Relaxed structures from a DFT study of an adlayer of HfCp on Si-terminated HfSi(210) (axes b < c < a)

They can include metastable forms and reference structures, such as a clean host or a free molecule. Learned potentials proposed many of the starting structures, and made any amorphous part.

A slab (C30H30Hf30Si24), relaxed in rev-vdW-DF2 with the first 20 atoms held:
114
Lattice="11.48 0 0 -4.7718 9.3161 0 0 0 25" pbc="T T F"
Si 0.788 1.233 6
Si 4.815 4.577 6
Si -1.598 5.891 6
Si 2.429 9.235 6
Hf 9.566 1.217 6.156
Hf 3.223 2.393 6.156
Hf 7.18 5.875 6.156
Hf 0.837 7.051 6.156
Hf 6.514 2.595 6.669
Hf 0.172 3.771 6.669
Hf 4.129 7.253 6.669
Hf -2.214 8.428 6.669
Si 4.923 0.411 6.825
Si 8.95 3.754 6.825
Si 2.537 5.069 6.825
Si 6.564 8.412 6.825
Si 2.329 3.303 8.543
Si 7.395 4.618 8.543
Si -0.057 7.961 8.543
Si 5.009 9.276 8.543
Hf 0.744 1.118 8.733
Hf 4.686 4.605 8.735
Hf -1.642 5.777 8.736
Hf 2.3 9.262 8.735
Hf 4.045 1.355 9.189
Hf 9.197 2.498 9.205
Hf 1.659 6.013 9.192
Hf 6.811 7.156 9.207
Si 6.497 2.486 9.384
Si 0.072 3.815 9.384
Si 4.11 7.144 9.383
Si -2.314 8.473 9.387
Si -0.186 2.072 11.072
Si 4.946 3.312 11.1
Si -2.573 6.733 11.081
Si 2.557 7.969 11.101
Hf 2.227 3.304 11.297
Hf 7.335 4.552 11.256
Hf -0.16 7.961 11.302
Hf 4.946 9.209 11.256
Hf 1.481 0.113 11.768
Hf 6.702 1.179 11.778
Hf -0.904 4.771 11.758
Hf 4.314 5.836 11.773
Si 3.993 1.203 11.898
Si 9.044 2.542 11.937
Si 1.606 5.862 11.908
Si 6.654 7.204 11.937
H 1.241 3.617 13.237
H -1.147 8.28 13.249
H 2.43 0.775 13.699
Hf -0.354 2.167 13.738
Hf 4.375 3.195 13.695
H 0.021 5.441 13.739
Hf 1.99 7.867 13.697
C 2.099 3.026 13.783
Hf -2.765 6.811 13.753
C -0.286 7.698 13.798
H 8.132 2.075 14.041
H 5.746 6.597 13.992
C 1.822 1.589 14.207
C -0.579 6.267 14.232
C 8.908 2.051 14.837
C 6.478 6.619 14.831
C 2.536 3.846 15.016
H 7.029 4.461 15.029
C 0.145 8.522 15.03
H 6.809 8.812 15.041
H 4.61 9.189 15.003
H 4.34 0.186 15.096
H -2.162 4.227 15.072
H 1.938 4.808 15.104
Hf 6.375 1.141 15.19
Hf 3.985 5.796 15.172
C 9.629 0.9 15.271
C 9.573 3.209 15.333
C 7.239 5.498 15.284
C 7.096 7.807 15.32
C 2.113 1.609 15.652
C -0.327 6.301 15.685
C 10.665 1.356 16.129
C 2.422 2.851 16.112
C -0.023 7.546 16.138
C -0.837 2.772 16.151
C 8.239 6.001 16.155
C -3.314 7.416 16.16
H 2.084 0.721 16.283
H -0.383 5.423 16.327
H 2.446 8.089 16.621
H -0.111 0.738 16.676
H -0.116 3.392 16.677
H 4.957 3.487 16.674
H -2.53 5.415 16.725
H -2.627 8.064 16.698
H 7.627 3.492 16.909
C 3.086 7.275 16.936
H 5.113 8.216 16.874
C 5.56 2.644 16.984
C 6.974 2.652 17.108
C 4.497 7.35 17.08
H 2.635 3.063 17.157
H 0.156 7.769 17.187
H 4.068 1.03 17.423
C 5.101 1.361 17.391
H 1.662 5.604 17.379
C 2.68 5.978 17.353
C 7.39 1.374 17.56
C 4.964 6.099 17.552
C 3.838 5.265 17.737
C 6.229 0.593 17.755
H 8.413 1.063 17.757
H 5.999 5.836 17.76
H 3.866 4.268 18.16
H 1.446 8.907 18.166

A slab (C30H30Hf30Si24), relaxed in rev-vdW-DF2 with the first 20 atoms held:
114
Lattice="11.48 0 0 -4.7718 9.3161 0 0 0 25" pbc="T T F"
Si 0.788 1.233 6
Si 4.815 4.577 6
Si -1.598 5.891 6
Si 2.429 9.235 6
Hf 9.566 1.217 6.156
Hf 3.223 2.393 6.156
Hf 7.18 5.875 6.156
Hf 0.837 7.051 6.156
Hf 6.514 2.595 6.669
Hf 0.172 3.771 6.669
Hf 4.129 7.253 6.669
Hf -2.214 8.428 6.669
Si 4.923 0.411 6.825
Si 8.95 3.754 6.825
Si 2.537 5.069 6.825
Si 6.564 8.412 6.825
Si 2.329 3.303 8.543
Si 7.395 4.618 8.543
Si -0.057 7.961 8.543
Si 5.009 9.276 8.543
Hf 0.745 1.115 8.731
Hf 4.686 4.6 8.735
Hf -1.641 5.774 8.734
Hf 2.301 9.258 8.736
Hf 4.043 1.351 9.187
Hf 9.196 2.496 9.207
Hf 1.657 6.009 9.191
Hf 6.81 7.154 9.209
Si 6.496 2.48 9.385
Si 0.07 3.81 9.385
Si 4.109 7.139 9.384
Si -2.315 8.468 9.388
Si -0.189 2.063 11.069
Si 4.945 3.301 11.102
Si -2.575 6.724 11.078
Si 2.557 7.958 11.103
Hf 2.226 3.288 11.294
Hf 7.335 4.543 11.257
Hf -0.16 7.946 11.298
Hf 4.946 9.2 11.256
Hf 1.475 0.103 11.774
Hf 6.698 1.166 11.779
Hf -0.91 4.761 11.766
Hf 4.311 5.824 11.774
Si 3.992 1.185 11.893
Si 9.04 2.532 11.941
Si 1.606 5.843 11.902
Si 6.651 7.193 11.942
H 1.232 3.578 13.234
H -1.155 8.243 13.245
H 2.44 0.741 13.674
Hf -0.365 2.115 13.736
Hf 4.37 3.163 13.697
H 0.032 5.407 13.708
Hf -2.775 6.76 13.75
Hf 1.985 7.834 13.698
C 2.09 2.988 13.776
C -0.296 7.66 13.789
H 8.129 1.992 14.037
H 5.742 6.53 13.996
C 1.815 1.545 14.183
C -0.586 6.222 14.204
C 8.898 1.972 14.841
C 6.472 6.55 14.838
C 2.525 3.797 15.015
H 7.029 4.392 15.021
C 0.135 8.471 15.029
H 4.617 9.113 14.999
H 4.324 0.129 15.111
H 9.295 4.15 15.077
H 1.924 4.754 15.116
H 6.802 8.742 15.056
Hf 6.366 1.094 15.194
Hf 3.975 5.75 15.179
C 9.631 0.825 15.267
C 9.556 3.134 15.339
C 7.239 5.429 15.278
C 7.089 7.737 15.331
C 2.107 1.551 15.629
C -0.328 6.239 15.656
C 10.664 1.286 16.125
C 2.416 2.789 16.102
C 8.241 5.929 16.148
C -0.023 7.479 16.124
C -0.849 2.702 16.152
C -3.316 7.344 16.163
H 2.079 0.657 16.251
H -0.378 5.352 16.288
H 2.45 8.037 16.641
H -0.108 0.672 16.671
H -0.133 3.326 16.681
H 4.958 3.433 16.689
H -2.523 5.342 16.714
H -2.63 7.991 16.704
H 7.626 3.424 16.927
H 5.115 8.146 16.9
C 5.556 2.587 16.998
C 3.083 7.218 16.955
C 6.97 2.586 17.123
H 2.626 2.992 17.149
C 4.494 7.282 17.099
H 0.159 7.69 17.175
H 4.054 0.978 17.429
C 5.089 1.305 17.398
H 1.647 5.552 17.385
C 2.668 5.92 17.362
C 7.379 1.304 17.567
C 4.953 6.024 17.562
C 3.821 5.197 17.74
C 6.213 0.529 17.758
H 8.4 0.987 17.762
H 5.986 5.754 17.768
H 3.841 4.196 18.157
H 1.423 8.84 18.165
